Relaxed structures: In0.5Ga0.5As/In0.6875Al0.3125P on In0.375Ga0.625As(001)

Each layer is strained to the substrate's lattice, and an alloy is one quasirandom cell.

Bulk In0.6875Al0.3125P, strained in its (001) plane (5 Al, 11 In and 16 P atoms), relaxed in r2SCAN+rVV10:
32
Lattice="8.2222 0 0 0 8.2222 0 0 0 11.346" pbc="T T T"
In 4.128 4.13 0.618
In 8.206 4.131 0.619
Al 4.128 8.205 0.633
In 8.206 8.201 0.627
P 2.168 0 2.007
P 6.054 8.211 2.036
P 2.057 4.108 2.069
P 6.166 4.117 2.099
In 2.094 2.051 3.546
In 2.096 6.17 3.539
In 6.131 6.17 3.546
In 6.129 2.05 3.554
P 0.001 2.047 4.994
P 8.217 6.176 4.964
P 4.11 2.158 5.112
P 4.122 6.063 5.083
Al 4.126 4.129 6.474
In 8.202 4.128 6.47
In 4.13 8.207 6.462
In 8.2 8.206 6.461
P 2.164 4.215 7.835
P 6.052 4.113 7.921
P 2.054 8.121 7.893
P 6.164 0.001 7.981
In 2.091 2.06 9.219
Al 6.132 2.054 9.223
Al 2.089 6.167 9.216
Al 6.134 6.169 9.219
P 0.001 6.156 10.429
P 8.121 2.064 10.514
P 4.112 6.269 10.544
P 4.215 1.954 10.63

A superlattice of the two layers (6 Al, 24 As, 12 Ga, 30 In and 24 P atoms), relaxed in r2SCAN:
96
Lattice="8.2222 0 0 0 8.2222 0 0 0 34.7835" pbc="T T T"
Ga 4.117 4.117 0.706
Ga 8.207 4.122 0.666
Ga 4.123 8.204 0.746
In 8.207 8.212 0.775
As 2.044 4.107 2.025
As 6.168 4.184 2.093
As 2.171 0.006 2.18
As 6.049 8.136 2.245
Ga 6.125 6.113 3.623
In 2.101 2.108 3.688
In 6.131 2.097 3.678
In 2.088 6.118 3.675
As 8.099 6.159 5.059
As 0.002 2.047 5.201
As 4.229 6.056 5.182
As 4.12 2.167 5.324
In 8.185 4.149 6.71
Ga 4.159 4.157 6.721
In 4.152 8.182 6.721
In 8.174 8.17 6.718
As 2.163 4.22 8.126
As 6.066 4.117 8.247
As 2.051 8.11 8.254
As 6.164 0.005 8.376
In 2.088 2.096 9.657
Ga 6.127 2.104 9.679
Ga 2.096 6.119 9.652
Ga 6.138 6.129 9.666
As 0.004 6.044 10.972
As 8.116 2.187 11.084
As 4.117 6.155 11.08
As 4.213 2.064 11.192
Ga 4.142 4.149 12.519
Ga 8.179 4.158 12.531
Ga 4.155 8.183 12.493
In 8.187 8.191 12.454
As 2.063 4.121 13.837
As 2.15 0 13.855
As 6.144 4.226 13.968
As 6.081 8.111 13.988
In 2.103 2.056 15.427
In 6.126 2.054 15.443
In 2.093 6.176 15.441
Ga 6.12 6.176 15.477
As 0.01 2.043 16.945
As 8.131 6.185 16.871
As 4.194 6.262 16.998
As 4.107 1.96 17.074
In 4.121 4.129 18.498
In 8.212 4.131 18.465
Al 4.124 8.209 18.51
In 8.212 8.206 18.52
P 6.05 0.009 19.906
P 2.048 4.126 19.937
P 2.173 8.202 19.889
P 6.175 4.099 19.952
In 2.094 2.054 21.399
In 6.131 2.055 21.432
In 2.097 6.165 21.427
In 6.132 6.165 21.388
P 8.207 6.177 22.823
P 0.008 2.046 22.854
P 4.136 6.06 22.94
P 4.104 2.159 22.97
Al 4.129 4.128 24.326
In 8.201 4.129 24.322
In 4.133 8.205 24.313
In 8.199 8.207 24.316
P 2.166 4.216 25.677
P 2.055 8.12 25.738
P 6.165 0.001 25.829
P 6.051 4.111 25.766
In 2.093 2.062 27.056
Al 6.132 2.055 27.061
Al 2.089 6.165 27.052
Al 6.135 6.167 27.057
P 8.121 2.075 28.344
P 0.002 6.145 28.255
P 4.111 6.271 28.372
P 4.217 1.951 28.462
In 4.128 4.132 29.78
In 8.205 4.133 29.81
Al 4.129 8.203 29.806
In 8.206 8.2 29.771
P 2.151 0.006 31.157
P 2.071 4.101 31.24
P 6.071 8.2 31.186
P 6.15 4.128 31.273
In 2.092 2.039 32.715
In 6.132 2.038 32.688
In 2.092 6.179 32.68
In 6.132 6.181 32.724
P 8.207 2.122 34.149
P 0.01 6.1 34.134
P 4.101 6.176 34.239
P 4.13 2.037 34.255
